Relaxed structures: Cu3VS3Te

In Cu3VS3Te, every S atom was replaced by O or Se. Each began in the structure of Cu3VS3Te, and the atoms and the lattice relaxed within its symmetry.

Cu3VS3Te (R3m), relaxed in HSE06 (our DFT code):
{"group": "R3m", "cell": {"a": 8.068, "c": 9.22}, "sites": [["Cu", "9b", 0.0078, 0.5039, 0.6667], ["S", "9b", 0.1867, 0.3734, 0.7545], ["Te", "3a", 0, 0, 0.443], ["V", "3a", 0, 0, 0.1679]]}

Cu3VS3Te (R3m), relaxed in LDA+U (our DFT code):
{"group": "R3m", "cell": {"a": 7.856, "c": 8.944}, "sites": [["Cu", "9b", 0.0066, 0.5033, 0.6671], ["S", "9b", 0.1829, 0.3658, 0.7514], ["Te", "3a", 0, 0, 0.4511], ["V", "3a", 0, 0, 0.168]]}

Cu3VS3Te (R3m), relaxed in MS-B86bl (VASP):
{"group": "R3m", "cell": {"a": 7.964, "c": 9.237}, "sites": [["Cu", "9b", 0.0076, 0.5038, 0.6674], ["S", "9b", 0.1823, 0.3646, 0.7536], ["Te", "3a", 0, 0, 0.4438], ["V", "3a", 0, 0, 0.1679]]}

Cu3VS3Te (R3m), relaxed in TPSSh (VASP):
{"group": "R3m", "cell": {"a": 7.988, "c": 9.18}, "sites": [["Cu", "9b", 0.0069, 0.5034, 0.6668], ["S", "9b", 0.1837, 0.3675, 0.7532], ["Te", "3a", 0, 0, 0.4463], ["V", "3a", 0, 0, 0.1683]]}

Cu3VS3Te (R3m), relaxed in optB88-vdW (CP2K):
{"group": "R3m", "cell": {"a": 8.04, "c": 9.172}, "sites": [["Cu", "9b", 0.007, 0.5035, 0.6668], ["S", "9b", 0.1826, 0.3651, 0.7513], ["Te", "3a", 0, 0, 0.4524], ["V", "3a", 0, 0, 0.1679]]}

Cu3VO3Te (R3m), unstable to distortion according to a learned potential, relaxed in PBEsol (VASP):
{"group": "R3m", "cell": {"a": 7.661, "c": 7.688}, "sites": [["Cu", "9b", 0.1715, 0.343, 0.9963], ["O", "9b", 0.2082, 0.4164, 0.7444], ["Te", "3a", 0, 0, 0.4977], ["V", "3a", 0, 0, 0.1547]]}

Cu3VO3Te (R3m), unstable to distortion according to a learned potential, relaxed in r2SCAN (our DFT code):
{"group": "R3m", "cell": {"a": 7.773, "c": 7.687}, "sites": [["Cu", "9b", 0.1731, 0.3461, 0.9961], ["O", "9b", 0.2112, 0.4223, 0.7445], ["Te", "3a", 0, 0, 0.4985], ["V", "3a", 0, 0, 0.1545]]}

Cu3VO3Te (R3m), unstable to distortion according to a learned potential, relaxed in LDA+U (our DFT code):
{"group": "R3m", "cell": {"a": 7.746, "c": 7.443}, "sites": [["Cu", "9b", 0.1736, 0.3472, 0.0012], ["O", "9b", 0.2123, 0.4245, 0.7394], ["Te", "3a", 0, 0, 0.503], ["V", "3a", 0, 0, 0.1498]]}

Cu3VO3Te (R3m), unstable to distortion according to a learned potential, relaxed in MS-B86bl (VASP):
{"group": "R3m", "cell": {"a": 7.769, "c": 7.982}, "sites": [["Cu", "9b", 0.1736, 0.3471, 0.9959], ["O", "9b", 0.2095, 0.419, 0.7478], ["Te", "3a", 0, 0, 0.4878], ["V", "3a", 0, 0, 0.1558]]}

Cu3VO3Te (R3m), unstable to distortion according to a learned potential, relaxed in TPSSh (VASP):
{"group": "R3m", "cell": {"a": 7.791, "c": 7.84}, "sites": [["Cu", "9b", 0.173, 0.3459, 0.9961], ["O", "9b", 0.211, 0.422, 0.7459], ["Te", "3a", 0, 0, 0.4925], ["V", "3a", 0, 0, 0.156]]}

Cu3VSe3Te (R3m), relaxed in HSE06 (our DFT code):
{"group": "R3m", "cell": {"a": 8.227, "c": 9.682}, "sites": [["Cu", "9b", 0.0032, 0.5016, 0.6695], ["Se", "9b", 0.18, 0.36, 0.7553], ["Te", "3a", 0, 0, 0.4313], ["V", "3a", 0, 0, 0.1687]]}

Cu3VSe3Te (R3m), relaxed in LDA+U (our DFT code):
{"group": "R3m", "cell": {"a": 7.995, "c": 9.38}, "sites": [["Cu", "9b", 0.0021, 0.5011, 0.6698], ["Se", "9b", 0.1757, 0.3514, 0.7523], ["Te", "3a", 0, 0, 0.4397], ["V", "3a", 0, 0, 0.1687]]}

Cu3VSe3Te (R3m), relaxed in MS-B86bl (VASP):
{"group": "R3m", "cell": {"a": 8.108, "c": 9.642}, "sites": [["Cu", "9b", 0.0037, 0.5018, 0.6696], ["Se", "9b", 0.1754, 0.3508, 0.7543], ["Te", "3a", 0, 0, 0.4342], ["V", "3a", 0, 0, 0.1685]]}

Cu3VSe3Te (R3m), relaxed in TPSSh (VASP):
{"group": "R3m", "cell": {"a": 8.133, "c": 9.615}, "sites": [["Cu", "9b", 0.0025, 0.5012, 0.6694], ["Se", "9b", 0.1767, 0.3534, 0.7539], ["Te", "3a", 0, 0, 0.4355], ["V", "3a", 0, 0, 0.1691]]}

Cu3VSe3Te (R3m), relaxed in optB88-vdW (CP2K):
{"group": "R3m", "cell": {"a": 8.172, "c": 9.703}, "sites": [["Cu", "9b", 0.0047, 0.5023, 0.6689], ["Se", "9b", 0.1743, 0.3485, 0.7532], ["Te", "3a", 0, 0, 0.439], ["V", "3a", 0, 0, 0.1693]]}

Cu3VSe3Te (R3m), held on the lattice of Cu3VS3Te, relaxed in HSE06 (our DFT code):
{"group": "R3m", "cell": {"a": 8.068, "c": 9.224}, "sites": [["Cu", "9b", 0.0002, 0.5001, 0.6712], ["Se", "9b", 0.1769, 0.3539, 0.7498], ["Te", "3a", 0, 0, 0.4438], ["V", "3a", 0, 0, 0.1678]]}

Cu3VSe3Te (R3m), held on the lattice of Cu3VS3Te, relaxed in PBEsol (VASP):
{"group": "R3m", "cell": {"a": 7.855, "c": 9.014}, "sites": [["Cu", "9b", 0.0006, 0.5003, 0.6711], ["Se", "9b", 0.1705, 0.3409, 0.7468], ["Te", "3a", 0, 0, 0.4529], ["V", "3a", 0, 0, 0.1681]]}

Cu3VSe3Te (R3m), held on the lattice of Cu3VS3Te, relaxed in r2SCAN (our DFT code):
{"group": "R3m", "cell": {"a": 7.944, "c": 9.149}, "sites": [["Cu", "9b", 0.0011, 0.5006, 0.6708], ["Se", "9b", 0.1726, 0.3453, 0.7487], ["Te", "3a", 0, 0, 0.448], ["V", "3a", 0, 0, 0.168]]}

Cu3VSe3Te (R3m), held on the lattice of Cu3VS3Te, relaxed in LDA+U (our DFT code):
{"group": "R3m", "cell": {"a": 7.857, "c": 8.944}, "sites": [["Cu", "9b", 0.1672, 0.3344, 0.0051], ["Se", "9b", 0.1726, 0.3452, 0.7466], ["Te", "3a", 0, 0, 0.4523], ["V", "3a", 0, 0, 0.1674]]}

Cu3VSe3Te (R3m), held on the lattice of Cu3VS3Te, relaxed in MS-B86bl (VASP):
{"group": "R3m", "cell": {"a": 7.967, "c": 9.234}, "sites": [["Cu", "9b", 0.0007, 0.5004, 0.67], ["Se", "9b", 0.1728, 0.3456, 0.7497], ["Te", "3a", 0, 0, 0.4465], ["V", "3a", 0, 0, 0.1691]]}

Cu3VSe3Te (R3m), held on the lattice of Cu3VS3Te, relaxed in TPSSh (VASP):
{"group": "R3m", "cell": {"a": 7.988, "c": 9.179}, "sites": [["Cu", "9b", 0.1669, 0.3337, 0.0045], ["Se", "9b", 0.1736, 0.3471, 0.7486], ["Te", "3a", 0, 0, 0.4476], ["V", "3a", 0, 0, 0.168]]}
